Relaxed structures from a DFT study of one Ar atom in amorphous Si4O5N2

They can include metastable forms, forms that only their symmetry keeps from distorting, and reference structures, such as a clean host or a free molecule. Many lattices were held, and may come from another functional. Learned potentials proposed many of the starting structures, and made any amorphous part.

A cell of the film (20 N, 50 O and 40 Si atoms), relaxed in r2SCAN+rVV10:
110
Lattice="11.6314 -0.2561 0.1706 -0.2457 10.8403 -0.216 0.1691 -0.2202 11.2723" pbc="T T T"
Si 8.262 3.308 0.136
O 3.534 6.32 0.107
O 6.793 9.882 0.195
N 11.217 9.075 0.448
N 8.328 8.072 0.645
O 2.018 8.187 0.838
O 5.253 1.009 0.852
O 7.904 4.725 0.875
O 10.791 0.75 0.96
O 5.388 4.923 1.014
N 2.616 1.879 1.254
O 8.939 2.41 1.312
Si 9.836 8.469 1.321
Si 3.004 7.063 1.456
Si 0.614 8.67 1.495
Si 7.59 9.438 1.575
O 0.094 3.071 1.827
Si 4.085 1.348 1.932
Si 6.722 4.995 1.926
Si 10.358 1.902 1.974
N 10.858 7.417 2.212
Si 1.545 2.591 2.434
O 4.265 7.545 2.392
N 9.077 9.699 2.355
O 2.062 6.269 2.489
O 6.673 6.451 2.627
O 6.439 9.672 2.675
O 4.523 2.607 2.841
N 1.064 9.542 2.86
O 3.764 0.103 2.964
O 6.779 3.881 3.091
O 2.034 3.877 3.307
Si 5.333 6.906 3.437
N 1.408 1.36 3.617
N 10.178 1.367 3.583
Si 1.439 5.325 3.637
Si 2.338 -0.092 3.73
O 6.606 1.354 3.654
O 11.444 5.164 3.667
Si 10.671 6.601 3.695
Si 5.834 2.755 3.75
Si 9.607 -0.236 3.992
Si 6.716 -0.165 4.156
O 4.673 5.605 4.202
O 9.126 6.353 4.173
Si 0.331 9.394 4.431
Si 11.554 1.11 4.636
O 5.9 7.862 4.603
N 10.74 10.316 4.774
N 7.958 10.556 4.778
N 11.515 7.538 4.895
O 5.233 10.308 4.898
O 1.716 5.856 5.175
N 1.807 10.086 5.151
N 5.406 3.192 5.355
Si 5.38 4.934 5.519
O 6.875 5.544 5.518
Si 8.453 5.8 5.554
O 0.126 2.326 5.744
Si 5.286 8.883 5.673
O 9.115 4.362 5.871
Si 0.768 6.956 5.934
O 3.8 8.432 5.987
O 9.094 1.87 6.387
Si 8.195 0.55 6.501
Si 2.507 9.263 6.494
O 6.728 1.189 6.706
Si 5.408 2.115 6.714
O 8.769 6.815 6.78
O 4.629 5.376 6.883
O 1.498 8.053 6.865
O 6.138 9.008 7.02
O 4.237 1.032 7.065
Si 9.066 3.325 7.093
O 11.296 6.079 7.101
Si 11.548 1.997 7.519
N 8.317 10.466 7.695
O 11.149 0.429 7.833
Si 10.045 6.891 7.782
O 2.93 9.951 7.931
N 10.481 3.267 7.997
O 10.309 8.496 7.984
O 1.309 2.666 8.078
N 5.331 3.081 8.087
O 7.873 3.731 8.143
Si 9.932 10.094 8.231
Si 4.505 4.573 8.295
Si 6.863 9.714 8.289
Si 4.247 0.276 8.543
O 2.953 4.637 8.703
Si 6.588 3.53 9.147
O 9.82 5.871 9.064
N 5.892 -0.087 9.211
Si 1.655 3.81 9.189
O 7.416 8.475 9.209
Si 10.488 4.374 9.314
O 0.423 4.809 9.522
N 5.607 4.948 9.577
O 10.149 10.268 9.822
N 3.962 1.208 9.974
O 9.617 3.582 10.432
O 1.371 0.377 10.483
Si 5.679 1.09 10.531
N 6.976 2.441 10.476
O 1.949 3.008 10.539
Si 2.503 1.519 10.843
Si 7.264 8.166 10.778
Si 11.32 10.364 10.945
Si 5.248 5.719 11.045
O 6.082 7.111 11.057

A cell of the film with one added Ar (1 Ar, 20 N, 50 O and 40 Si atoms), relaxed in r2SCAN+rVV10:
111
Lattice="11.6007 0.2662 -0.1371 0.2662 11.3805 0.1104 -0.1371 0.1104 11.2703" pbc="T T T"
O 8.36 3.06 0.316
N 5.765 4.022 0.47
O 10.597 6.396 0.528
Si 4.757 7.84 0.481
Si 4.143 3.373 0.621
O 5.87 6.677 0.617
O 3.067 4.577 0.687
O 3.314 7.187 0.805
Si 2.254 5.97 0.857
O 10.13 9.177 1.028
Si 4.38 10.623 1.118
Si 7.163 3.481 1.337
O 4.82 9.112 1.468
N 0.159 0.642 1.587
O 5.242 0.161 1.662
O 2.96 11.081 1.734
N 9.051 11.562 1.661
O 4.085 2.544 2.005
Si 11.114 5.967 1.983
Si 10.24 0.9 2.202
O 10.757 4.385 2.211
Si 9.428 10.006 2.238
N 6.697 2.195 2.328
N 1.245 5.922 2.303
O 8.049 4.438 2.359
Si 1.506 0.096 2.599
Si 5.181 1.489 2.577
Si 7.908 1.113 2.807
N 9.411 2.113 3.024
Si 9.429 3.834 3.004
O 10.182 6.818 2.987
O 10.673 10.761 3.23
N 8.721 9.082 3.456
O 1.483 10.11 3.59
O 1.848 1.256 3.652
O 2.171 3.843 3.8
Si 1.775 5.406 3.89
O 4.633 1.082 4.026
O 6.259 8.643 4.031
N 7.531 11.484 4.01
Si 9.715 7.868 4.105
Si 7.348 9.902 4.32
Si 11.753 10.106 4.337
O 9.656 4.399 4.51
O 3.049 6.221 4.503
Si 1.897 2.507 4.681
Ar 5.799 4.41 4.702
N 11.236 8.538 4.754
N 0.471 5.566 5.061
Si 11.075 4.452 5.289
O 8.935 7.146 5.312
N 0.387 2.711 5.437
O 11.661 11.176 5.526
Si 4.258 1.002 5.564
Si 5.884 8.436 5.615
O 4.305 8.2 5.762
N 3.126 2.277 5.891
Si 3.322 6.949 5.947
Si 0.368 7.067 5.951
N 6.764 9.84 6.02
O 3.632 11.058 6.065
O 1.867 7.546 6.37
O 5.567 0.957 6.53
O 6.603 7.22 6.458
Si 8.191 7.178 6.768
N 10.759 4.288 6.974
Si 0.072 2.583 7.146
O 3.958 5.955 7.06
Si 11.681 11.231 7.139
N 11.041 7.154 7.246
Si 6.743 11.073 7.172
O 11.072 1.389 7.457
Si 2.927 2.515 7.584
O 8.757 8.453 7.634
Si 3.121 10.931 7.606
N 8.637 5.827 7.696
O 10.767 10.041 7.714
O 1.566 10.574 7.729
O 8.241 11.547 7.685
Si 10.341 5.649 7.846
O 6.254 4.614 7.873
O 1.41 2.936 7.978
Si 10.33 8.525 8.082
O 3.9 3.629 8.18
Si 4.699 5.013 8.152
O 3.929 9.728 8.293
N 3.162 1.014 8.378
Si 7.665 4.835 8.658
N 6.342 10.631 8.864
O 8.543 3.503 9.014
Si 7.909 11.218 9.273
O 10.773 5.559 9.4
Si 4.911 10.002 9.556
O 4.681 5.663 9.656
N 10.68 8.292 9.771
O 7.768 1.209 9.991
O 8.841 10.15 10.041
Si 2.972 1.051 10.092
O 7.281 5.559 10.082
Si 8.751 2.458 10.251
O 4.978 8.554 10.281
Si 11.189 6.765 10.394
O 1.369 1.028 10.485
O 10.316 1.997 10.482
O 11.34 10.851 10.63
O 3.586 2.427 10.72
Si 10.228 9.664 10.714
N 4.102 11.026 10.713
Si 5.838 5.57 10.82
O 1.171 6.353 10.84
Si -0.083 0.711 11.102

A cell of the film with one added Ar (1 Ar, 20 N, 50 O and 40 Si atoms), relaxed in r2SCAN+rVV10:
111
Lattice="11.6007 0.2662 -0.1371 0.2662 11.3805 0.1104 -0.1371 0.1104 11.2703" pbc="T T T"
O 8.275 2.973 0.275
N 5.725 4.024 0.519
O 10.6 6.393 0.524
Si 4.751 7.856 0.49
O 5.851 6.681 0.624
Si 4.102 3.384 0.693
O 3.066 4.614 0.775
O 3.297 7.228 0.824
Si 2.247 6.001 0.89
O 10.136 9.167 1.042
Si 4.397 10.641 1.131
Si 7.143 3.462 1.338
O 4.84 9.13 1.472
N 0.16 0.616 1.595
O 5.253 0.181 1.683
O 2.972 11.081 1.748
N 9.043 11.554 1.679
Si 11.106 5.974 1.986
O 4.076 2.545 2.069
Si 10.24 0.887 2.21
O 10.768 4.386 2.207
Si 9.425 9.998 2.247
O 8.068 4.43 2.309
N 1.23 5.951 2.326
N 6.694 2.211 2.382
Si 1.507 0.08 2.607
Si 5.182 1.491 2.623
Si 7.911 1.114 2.826
N 9.417 2.112 3.019
Si 9.435 3.832 2.986
O 10.158 6.811 2.984
O 10.669 10.753 3.244
N 8.71 9.077 3.461
O 1.481 10.09 3.593
O 1.833 1.244 3.664
O 2.141 3.84 3.802
Si 1.76 5.406 3.903
O 6.25 8.652 4.013
N 7.541 11.489 4.037
O 4.624 1.055 4.058
Si 9.697 7.858 4.108
Si 7.342 9.905 4.322
Si 11.752 10.09 4.342
O 9.641 4.402 4.493
O 3.039 6.21 4.521
Si 1.872 2.502 4.685
N 11.215 8.528 4.754
N 0.456 5.562 5.071
Si 11.053 4.45 5.285
O 8.925 7.129 5.315
N 0.358 2.705 5.434
O 11.68 11.154 5.537
Si 4.233 1.001 5.593
Si 5.867 8.436 5.594
O 4.283 8.232 5.726
N 3.101 2.284 5.901
Si 3.3 6.987 5.942
Si 0.346 7.065 5.953
N 6.744 9.832 6.015
O 3.595 11.071 6.1
O 6.585 7.217 6.435
O 1.84 7.577 6.354
O 5.552 0.943 6.547
Si 8.171 7.171 6.767
N 10.714 4.28 6.964
Si 0.012 2.566 7.137
O 3.949 6.048 7.085
Si 11.658 11.226 7.149
N 11.027 7.138 7.249
Si 6.735 11.055 7.171
O 10.993 1.379 7.438
Si 2.869 2.542 7.59
O 8.751 8.44 7.632
Si 3.098 10.965 7.646
O 8.255 11.486 7.649
N 8.612 5.828 7.713
O 10.757 10.022 7.712
Si 10.319 5.638 7.849
O 1.541 10.624 7.786
O 6.212 4.671 7.852
O 1.338 2.896 7.989
O 3.768 3.736 8.144
Si 10.324 8.507 8.089
Si 4.656 5.067 8.155
O 3.919 9.764 8.321
N 3.153 1.057 8.404
Si 7.631 4.83 8.66
N 6.367 10.618 8.871
O 8.524 3.493 9.008
Si 7.985 11.116 9.241
Ar 5.812 2.223 9.331
O 10.774 5.546 9.397
Si 4.924 10.02 9.571
O 4.65 5.66 9.683
N 10.721 8.28 9.771
O 8.145 1.034 9.964
O 8.778 9.947 10.023
Si 2.948 1.063 10.121
O 7.244 5.515 10.102
Si 8.826 2.454 10.239
O 4.965 8.567 10.288
Si 11.204 6.748 10.391
O 1.354 0.941 10.48
O 10.416 2.144 10.536
O 11.206 10.908 10.61
Si 10.204 9.629 10.719
N 4.134 11.064 10.727
O 3.444 2.458 10.81
Si 5.804 5.558 10.846
O 1.182 6.333 10.851
Si -0.101 0.723 11.114

A cell of the film with one added Ar (1 Ar, 20 N, 50 O and 40 Si atoms), relaxed in r2SCAN+rVV10:
111
Lattice="11.6007 0.2662 -0.1371 0.2662 11.3805 0.1104 -0.1371 0.1104 11.2703" pbc="T T T"
O 8.348 3.119 0.329
N 5.738 4.016 0.433
Si 4.6 7.866 0.445
O 10.534 6.493 0.53
Si 4.118 3.393 0.619
O 5.601 6.613 0.619
Ar 7.733 8.286 0.571
O 3.071 4.627 0.715
O 3.124 7.286 0.738
Si 2.182 5.978 0.838
O 10.317 9.341 1.046
Si 4.346 10.657 1.096
Si 7.125 3.518 1.331
O 4.709 9.127 1.447
N 8.785 0.245 1.558
N 0.134 0.711 1.561
O 5.233 0.158 1.654
O 2.937 11.169 1.688
O 4.056 2.541 1.988
Si 11.059 6.027 1.973
Si 10.229 0.99 2.205
O 10.685 4.45 2.183
Si 9.488 10.087 2.238
N 6.665 2.228 2.323
N 1.189 5.946 2.287
O 7.978 4.49 2.372
Si 1.48 0.146 2.562
Si 5.161 1.493 2.566
Si 7.893 1.166 2.812
N 9.379 2.187 3.028
Si 9.374 3.905 3.004
O 10.15 6.878 2.994
O 10.678 10.876 3.277
N 8.755 9.169 3.451
O 1.478 10.142 3.531
O 1.802 1.294 3.633
O 2.131 3.88 3.783
Si 1.734 5.443 3.871
O 4.6 1.078 4.01
O 6.282 8.7 4
N 7.516 11.549 4.025
Si 9.719 7.944 4.111
Si 7.363 9.961 4.312
O 9.624 4.471 4.505
O 3.016 6.266 4.456
Si 0.179 9.897 4.468
Si 1.856 2.543 4.662
N 11.245 8.597 4.75
N 0.446 5.612 5.058
Si 11.044 4.501 5.284
O 8.923 7.24 5.317
N 0.347 2.756 5.421
Si 4.208 1.005 5.545
O 11.769 11.211 5.541
Si 5.878 8.48 5.578
O 4.297 8.237 5.7
N 3.091 2.297 5.858
Si 3.309 6.989 5.899
Si 0.357 7.114 5.95
N 6.766 9.872 6.011
O 3.553 11.08 6.047
O 6.579 7.263 6.431
O 1.863 7.582 6.358
O 5.504 0.946 6.532
Si 8.163 7.239 6.764
N 10.728 4.328 6.97
O 3.948 5.979 6.992
Si 0.044 2.622 7.132
N 11.018 7.194 7.242
Si 6.725 11.096 7.175
Si 11.698 11.257 7.152
O 11.069 1.418 7.447
Si 2.898 2.539 7.549
Si 3.101 10.956 7.606
N 8.594 5.874 7.672
O 8.73 8.491 7.667
O 10.74 10.076 7.67
O 8.214 11.613 7.673
O 6.226 4.656 7.835
Si 10.294 5.691 7.832
O 1.556 10.579 7.812
O 1.388 2.978 7.951
O 3.885 3.645 8.119
Si 4.665 5.034 8.094
Si 10.313 8.57 8.082
O 3.966 9.771 8.254
N 3.14 1.049 8.356
Si 7.615 4.903 8.649
N 6.365 10.642 8.883
O 8.497 3.581 9.027
Si 7.921 11.283 9.269
O 10.659 5.614 9.401
Si 4.909 10.034 9.548
O 4.597 5.661 9.604
N 10.698 8.356 9.77
O 7.728 1.282 9.984
O 8.939 10.282 10.02
Si 2.961 1.105 10.07
O 7.182 5.638 10.061
Si 8.719 2.525 10.251
O 4.909 8.575 10.267
Si 11.131 6.802 10.387
O 1.366 1.147 10.476
O 10.288 2.057 10.461
O 11.427 10.935 10.552
O 3.579 2.48 10.689
Si 10.313 9.762 10.7
N 4.086 11.07 10.688
Si 5.727 5.572 10.786
O 1.095 6.259 10.81
Si -0.084 0.8 11.074

A cell of the film (20 N, 50 O and 40 Si atoms), relaxed in r2SCAN+rVV10:
110
Lattice="11.6007 0.2662 -0.1371 0.2662 11.3805 0.1104 -0.1371 0.1104 11.2703" pbc="T T T"
O 8.338 3.077 0.314
N 5.747 4.034 0.458
O 10.581 6.411 0.519
Si 4.745 7.854 0.47
Si 4.124 3.386 0.608
O 5.857 6.689 0.599
O 3.048 4.591 0.67
Si 2.239 5.986 0.846
O 3.302 7.202 0.8
O 10.105 9.192 1.018
Si 4.365 10.637 1.107
Si 7.142 3.5 1.337
O 4.812 9.128 1.456
O 5.228 0.184 1.64
N 0.142 0.657 1.579
O 2.946 11.09 1.73
N 9.03 11.581 1.656
O 4.065 2.561 1.995
Si 11.098 5.982 1.974
Si 10.222 0.917 2.194
O 10.737 4.401 2.202
Si 9.407 10.023 2.229
N 6.676 2.22 2.337
N 1.23 5.935 2.292
O 8.026 4.455 2.362
Si 1.49 0.11 2.592
Si 5.161 1.505 2.566
Si 7.89 1.131 2.806
N 9.393 2.13 3.018
Si 9.411 3.852 2.999
O 10.17 6.836 2.978
O 10.656 10.774 3.217
N 8.706 9.096 3.45
O 1.832 1.272 3.642
O 1.464 10.13 3.591
O 2.154 3.855 3.789
Si 1.762 5.419 3.878
O 4.613 1.087 4.012
O 6.242 8.661 4.021
N 7.517 11.498 4.007
Si 9.703 7.883 4.097
Si 7.334 9.916 4.314
Si 11.731 10.124 4.331
O 9.645 4.414 4.505
O 3.042 6.228 4.486
Si 1.882 2.521 4.672
N 11.223 8.554 4.748
N 0.458 5.581 5.051
Si 11.064 4.466 5.282
O 8.926 7.157 5.303
N 0.374 2.725 5.431
O 11.619 11.197 5.516
Si 4.243 1.012 5.552
Si 5.871 8.447 5.605
O 4.293 8.209 5.755
N 3.116 2.29 5.879
Si 3.312 6.955 5.932
Si 0.356 7.082 5.942
N 6.751 9.851 6.014
O 3.619 11.068 6.054
O 6.592 7.227 6.44
O 1.859 7.552 6.358
O 5.552 0.969 6.517
Si 8.179 7.188 6.757
N 10.749 4.305 6.967
O 3.95 5.951 7.034
Si 0.062 2.6 7.141
Si 11.659 11.248 7.128
N 11.03 7.171 7.239
Si 6.726 11.086 7.163
O 11.062 1.407 7.455
Si 2.917 2.525 7.573
O 8.741 8.466 7.622
Si 3.102 10.94 7.592
N 8.627 5.841 7.688
O 10.747 10.059 7.711
O 1.546 10.583 7.701
O 8.221 11.565 7.679
O 6.247 4.623 7.845
Si 10.331 5.665 7.839
O 1.402 2.956 7.968
Si 4.692 5.017 8.132
Si 10.313 8.541 8.073
O 3.898 3.63 8.171
O 3.905 9.736 8.283
N 3.14 1.022 8.366
Si 7.652 4.846 8.643
N 6.32 10.646 8.854
O 8.528 3.514 9.007
Si 7.885 11.236 9.268
O 10.763 5.575 9.392
Si 4.889 10.015 9.545
O 4.67 5.671 9.635
N 10.658 8.307 9.763
O 7.74 1.226 9.988
O 8.819 10.168 10.034
Si 2.95 1.062 10.081
O 7.263 5.568 10.066
Si 8.728 2.473 10.248
O 4.96 8.566 10.269
Si 11.174 6.783 10.385
O 1.348 1.041 10.475
O 10.293 2.008 10.479
O 11.321 10.863 10.624
O 3.565 2.437 10.71
Si 10.205 9.679 10.705
N 4.078 11.036 10.702
Si 5.821 5.58 10.804
O 1.156 6.378 10.832
Si -0.104 0.724 11.095

A cell of the film with one added Ar (1 Ar, 20 N, 50 O and 40 Si atoms), relaxed in r2SCAN+rVV10:
111
Lattice="11.6342 0.0814 0.1284 0.0726 10.8882 0.2181 0.1301 0.2292 11.4062" pbc="T T T"
O 5.081 1.831 0.298
N 9.281 4.712 0.318
N 11.431 3.107 0.426
Si 1.466 6.428 0.353
O 6.722 4.936 0.53
O 7.69 2.487 0.604
Si 6.613 1.282 0.703
N 9.676 7.411 0.678
N 0.715 7.96 0.677
O 4.341 5.192 1.326
Si 9.158 8.908 1.367
Si 9.533 5.87 1.528
N 1.884 5.829 1.931
O 6.947 0.556 2.119
Si 10.937 3.351 2.102
Si 0.252 8.672 2.165
O 10.441 9.52 2.159
N 10.908 5.094 2.326
O 4.069 7.682 2.326
O 7.852 8.64 2.271
Si 3.506 6.099 2.354
O 1.311 9.873 2.499
O 8.301 6.04 2.56
O 9.456 2.975 2.751
O 0.349 2.358 2.854
Si 0.544 5.807 3.025
Si 7.805 7.392 3.305
O 5.442 2.133 3.442
O 3.131 0.46 3.49
N 11.601 7.48 3.477
Si 6.732 1.066 3.659
O 6.309 7.256 3.824
O 3.911 6.014 3.939
Si 4.706 7.479 3.864
Si 1.847 10.471 3.897
Si 4.418 1.131 4.245
Si 9.034 2.964 4.341
O 8.096 1.589 4.374
O 0.88 5.017 4.413
O 8.927 7.732 4.402
Si 0.294 2.03 4.475
N 0.509 0.326 4.703
Si 10.47 7.518 4.805
O 4.407 8.728 4.827
O 7.963 4.06 4.942
O 1.86 9.163 4.883
N 5.797 10.943 4.853
O 1.619 2.72 5.109
N 10.6 3.142 5.183
O 3.939 1.758 5.632
O 10.79 8.908 5.568
Si 11.415 4.678 5.717
O 10.555 6.093 5.656
Si 0.53 9.621 5.734
O 3.696 4.328 5.827
Si 5.263 9.681 5.836
Si 2.928 2.925 6.009
O 5.121 6.645 6.138
O 7.638 6.369 6.155
Si 7.601 4.763 6.373
O 6.496 8.84 6.49
Si 4.603 5.247 6.778
Si 6.481 7.263 6.818
O 4.265 10.217 7.049
O 0.477 4.331 7.077
O 0.878 9.065 7.208
O 8.89 4.428 7.272
N 6.099 4.457 7.285
O 2.543 2.788 7.561
O 3.653 5.812 7.965
Si 1.353 3.605 8.29
Ar 9.546 7.303 8.261
O 9.599 2.272 8.361
O 6.507 7.027 8.422
O 11.333 11.046 8.427
Si 3.799 10.123 8.611
Si 9.155 3.778 8.704
Si 0.596 9.651 8.674
Si 10.085 0.897 9.026
O 5.606 2.451 9.005
Si 6.101 3.995 8.987
O 0.667 2.484 9.223
N 2.141 10.024 9.218
O 8.854 10.859 9.16
N 4.565 8.753 9.269
O 10.454 4.444 9.415
O 2.047 4.56 9.421
Si 3.383 5.489 9.527
N 3.96 0.51 9.608
N 7.729 4.044 9.631
Si 6.076 8.039 9.616
O 11.351 8.786 9.825
O 7.353 8.964 9.819
N 4.942 4.872 10.021
Si 5.282 1.374 10.173
Si 7.935 10.345 10.369
O 10.64 1.109 10.551
N 2.912 6.783 10.643
N 6.701 0.529 10.687
Si 0.352 1.907 10.714
Si 2.684 10.741 10.697
Si 3.961 8.178 10.796
Si 10.921 4.723 10.943
N 0.206 6.08 10.871
N 5.5 7.396 11.109
Si 11.225 7.798 11.121
O 1.572 0.896 11.18
Si 7.959 4.182 11.341
Si 5.435 5.718 11.468
O 3.294 9.468 11.581
O 8.925 10.155 11.617

A cell of the film with one added Ar (1 Ar, 20 N, 50 O and 40 Si atoms), relaxed in r2SCAN+rVV10:
111
Lattice="11.6342 0.0814 0.1284 0.0726 10.8882 0.2181 0.1301 0.2292 11.4062" pbc="T T T"
O 5.036 1.782 0.309
N 9.286 4.695 0.331
Si 1.456 6.452 0.345
N 11.446 3.111 0.429
O 6.735 4.978 0.531
O 7.636 2.512 0.645
N 0.682 7.985 0.642
Si 6.588 1.279 0.687
N 9.652 7.408 0.664
O 4.34 5.205 1.326
Si 9.129 8.898 1.372
Si 9.533 5.868 1.529
N 1.878 5.865 1.926
O 6.924 0.517 2.081
Si 10.945 3.363 2.101
Si 0.224 8.678 2.147
O 10.408 9.512 2.165
N 10.915 5.104 2.323
O 4.084 7.682 2.338
O 7.83 8.613 2.279
Si 3.502 6.11 2.354
O 1.277 9.888 2.467
O 8.312 6.027 2.577
O 9.464 2.99 2.744
O 0.356 2.371 2.852
Si 0.541 5.823 3.026
Si 7.803 7.375 3.32
O 3.108 0.469 3.448
O 5.431 2.119 3.407
N 11.588 7.491 3.473
Si 6.716 1.045 3.613
O 6.31 7.226 3.845
O 3.898 6.003 3.941
Si 4.708 7.459 3.876
Si 1.825 10.482 3.862
Si 4.402 1.117 4.205
O 8.083 1.591 4.305
Si 9.027 2.966 4.328
O 0.873 5.031 4.414
O 8.923 7.732 4.412
Si 0.296 2.042 4.473
N 0.504 0.337 4.689
Si 10.468 7.527 4.816
O 4.388 8.697 4.843
O 1.848 9.17 4.84
N 5.768 10.909 4.792
O 7.961 4.054 4.96
O 1.622 2.732 5.106
N 10.596 3.148 5.179
O 3.934 1.742 5.6
O 10.788 8.92 5.575
Si 11.413 4.687 5.725
O 10.563 6.112 5.686
Si 0.536 9.631 5.716
O 3.725 4.312 5.834
Si 5.251 9.669 5.82
Si 2.938 2.917 6.002
O 5.157 6.633 6.144
O 7.688 6.375 6.199
Si 7.62 4.765 6.395
O 6.495 8.843 6.479
Si 4.622 5.243 6.784
Si 6.511 7.268 6.828
O 4.253 10.205 7.036
Ar 7.075 1.137 7.071
O 0.484 4.328 7.079
O 0.914 9.076 7.181
O 8.904 4.398 7.288
N 6.117 4.466 7.305
O 2.545 2.776 7.553
O 3.661 5.816 7.96
Si 1.366 3.604 8.288
O 9.627 2.261 8.437
O 6.551 7.043 8.435
O 11.375 11.043 8.437
Si 3.789 10.097 8.599
Si 9.16 3.771 8.73
Si 0.594 9.611 8.658
Si 6.094 4.027 9.009
Si 10.142 0.881 9.066
O 5.492 2.526 9.051
O 0.673 2.495 9.232
N 2.133 9.975 9.238
O 8.946 10.805 9.205
N 4.566 8.735 9.256
O 10.451 4.473 9.418
O 2.063 4.563 9.415
Si 3.388 5.508 9.527
N 3.957 0.486 9.583
N 7.724 4.027 9.649
Si 6.086 8.05 9.62
O 11.297 8.696 9.729
O 7.351 8.992 9.815
N 4.953 4.926 10.031
Si 5.25 1.383 10.162
Si 7.943 10.364 10.37
N 6.718 0.589 10.625
O 10.705 1.07 10.59
N 2.908 6.798 10.642
Si 0.391 1.912 10.73
Si 2.692 10.728 10.695
Si 3.966 8.185 10.795
Si 10.925 4.72 10.947
N 0.204 6.078 10.876
N 5.51 7.429 11.125
Si 11.196 7.785 11.09
O 1.623 0.917 11.186
Si 7.95 4.189 11.359
Si 5.442 5.754 11.48
O 3.312 9.471 11.592
O 8.876 10.176 11.66

A cell of the film with one added Ar (1 Ar, 20 N, 50 O and 40 Si atoms), relaxed in r2SCAN+rVV10:
111
Lattice="11.6342 0.0814 0.1284 0.0726 10.8882 0.2181 0.1301 0.2292 11.4062" pbc="T T T"
O 5.039 1.852 0.275
N 9.292 4.686 0.326
Si 1.471 6.446 0.335
N 11.461 3.112 0.433
O 6.739 4.941 0.522
O 7.656 2.476 0.606
N 0.697 7.981 0.629
Si 6.559 1.285 0.699
N 9.663 7.397 0.669
O 4.353 5.191 1.318
Si 9.143 8.89 1.372
Si 9.539 5.857 1.528
N 1.896 5.856 1.915
O 6.876 0.557 2.114
Si 10.955 3.354 2.1
Si 0.24 8.665 2.139
O 10.425 9.504 2.162
N 10.925 5.094 2.321
Si 3.521 6.104 2.344
O 4.105 7.676 2.322
O 7.841 8.615 2.278
O 1.294 9.871 2.468
O 8.316 6.023 2.571
O 9.468 2.992 2.733
O 0.357 2.354 2.854
Si 0.561 5.807 3.014
Si 7.815 7.373 3.317
O 5.372 2.151 3.428
O 3.104 0.472 3.452
N 11.607 7.472 3.452
Si 6.673 1.103 3.64
O 6.325 7.229 3.848
O 3.91 6.01 3.934
Si 4.722 7.467 3.867
Si 1.83 10.474 3.862
Si 4.373 1.134 4.235
O 8.019 1.695 4.307
Si 9.023 3.014 4.315
O 0.891 5.018 4.405
O 8.948 7.731 4.399
Si 0.283 2.025 4.474
N 0.5 0.318 4.685
Si 10.491 7.495 4.795
O 4.411 8.721 4.818
O 1.881 9.17 4.848
O 7.993 4.137 4.94
N 5.764 10.962 4.854
O 1.594 2.726 5.129
N 10.591 3.146 5.17
O 3.892 1.734 5.631
O 10.856 8.852 5.575
Si 11.426 4.67 5.713
O 10.565 6.083 5.66
Si 0.564 9.614 5.719
O 3.719 4.31 5.825
Si 5.231 9.692 5.835
Si 2.916 2.926 6.015
O 5.148 6.632 6.135
O 7.686 6.419 6.208
Si 7.637 4.807 6.387
Ar 8.805 10.622 6.411
O 6.45 8.852 6.513
Si 4.625 5.235 6.773
Si 6.486 7.278 6.836
O 4.214 10.205 7.044
O 0.482 4.326 7.078
O 0.93 9.104 7.198
O 8.921 4.448 7.281
N 6.13 4.464 7.284
O 2.549 2.797 7.57
O 3.67 5.803 7.957
Si 1.357 3.609 8.298
O 9.656 2.288 8.367
O 6.53 7.033 8.438
O 11.319 11.017 8.477
Si 3.772 10.108 8.613
Si 9.18 3.786 8.707
Si 0.578 9.611 8.677
O 5.602 2.449 8.994
Si 6.118 3.99 8.983
Si 10.097 0.914 9.069
O 0.682 2.483 9.235
O 8.831 10.938 9.239
N 4.583 8.765 9.276
N 2.119 9.969 9.26
O 10.471 4.468 9.417
O 2.055 4.57 9.421
Si 3.398 5.492 9.522
N 3.922 0.514 9.59
N 7.745 4.026 9.631
Si 6.096 8.051 9.623
O 11.283 8.678 9.728
O 7.383 8.97 9.812
N 4.959 4.875 10.016
Si 5.246 1.377 10.158
Si 7.91 10.358 10.405
O 10.658 1.119 10.59
N 2.925 6.79 10.634
N 6.64 0.508 10.704
Si 0.377 1.909 10.731
Si 2.678 10.722 10.713
Si 3.979 8.182 10.8
N 0.213 6.071 10.878
Si 10.936 4.715 10.95
N 5.517 7.401 11.112
Si 11.202 7.773 11.092
O 1.586 0.892 11.201
Si 7.964 4.167 11.343
Si 5.45 5.721 11.463
O 3.32 9.467 11.6
O 8.896 10.165 11.654
